Relaxed crystal structures

Na3CoGeO5 (P21), relaxed in r2SCAN+U:
{"group": "P2_1", "cell": {"a": 5.49, "b": 5.537, "c": 9.409, "beta": 107.14}, "sites": [["Na", "2a", 0.3013, 0.942, 0.4944], ["Na", "2a", 0.9125, 0.9431, 0.6968], ["Na", "2a", 0.5194, 0.9623, 0.9107], ["Co", "2a", 0.1026, -0.0449, 0.0975], ["Ge", "2a", 0.704, 0.9685, 0.294], ["O", "2a", 0.0872, 0.2792, 0.0629], ["O", "2a", 0.4496, 0.8665, 0.1352], ["O", "2a", -0.0077, 0.857, 0.2598], ["O", "2a", 0.7064, 0.2798, 0.2901], ["O", "2a", 0.6849, 0.8469, 0.4591]]}
